Relaxed structures: P63/mmc GaS(0001) on Fm-3m PbSe(100)

5 cells of GaS(0001) on 3 of PbSe(100), with [1-100] along [001]; the film is strained by +3.0% and −0.9% in the plane and −0.4% along its normal. The learned potential PET-MAD placed the film on the substrate, for up to three pairs of terminations. DFT then relaxed up to 6 Å on each side of the interface, with the rest of the substrate held and the rest of the film rigid, and the same atoms of each slab alone.

The strained slab of P63/mmc GaS(0001) alone (30 Ga and 30 S atoms), relaxed in r2SCAN+rVV10:
60
Lattice="4.3452 4.3452 0 -8.6904 4.3452 0 0 0 33.6" pbc="T T F"
S -1.116 2.804 6.822
S 2.362 3.674 6.823
S -7.197 4.541 6.822
S -3.723 5.409 6.822
S -0.247 6.279 6.822
Ga -0.519 0.793 7.877
Ga -3.128 3.398 7.877
Ga 0.35 4.268 7.877
Ga -5.734 6.006 7.877
Ga -2.259 6.874 7.877
Ga -0.517 0.792 10.317
Ga -3.124 3.399 10.316
Ga 0.352 4.268 10.317
Ga -5.731 6.006 10.317
Ga -2.255 6.875 10.316
S -1.113 2.803 11.371
S 2.363 3.672 11.371
S -7.196 4.541 11.371
S -3.72 5.41 11.371
S -0.244 6.279 11.371
S -0.508 0.8 14.521
S -3.115 3.407 14.521
S 0.361 4.276 14.521
S -5.722 6.014 14.521
S -2.246 6.883 14.521
Ga -1.102 2.812 15.579
Ga 2.374 3.681 15.579
Ga -7.186 4.55 15.579
Ga -3.71 5.419 15.579
Ga -0.233 6.288 15.579
Ga -1.105 2.814 18.021
Ga 2.372 3.683 18.021
Ga -7.188 4.552 18.021
Ga -3.712 5.421 18.021
Ga -0.236 6.29 18.021
S -0.51 0.802 19.078
S -3.117 3.409 19.078
S 0.359 4.278 19.078
S -5.724 6.016 19.078
S -2.248 6.885 19.078
S -1.111 2.801 22.231
S 2.365 3.67 22.231
S -7.194 4.539 22.231
S -3.718 5.408 22.231
S -0.242 6.277 22.231
Ga -0.515 0.789 23.286
Ga -3.122 3.396 23.286
Ga 0.354 4.265 23.286
Ga -5.729 6.003 23.286
Ga -2.253 6.872 23.286
Ga -0.519 0.79 25.731
Ga -3.126 3.397 25.731
Ga 0.35 4.266 25.731
Ga -5.733 6.004 25.731
Ga -2.257 6.873 25.731
S -1.114 2.803 26.794
S 2.362 3.672 26.794
S -7.198 4.541 26.794
S -3.721 5.41 26.794
S -0.245 6.279 26.794
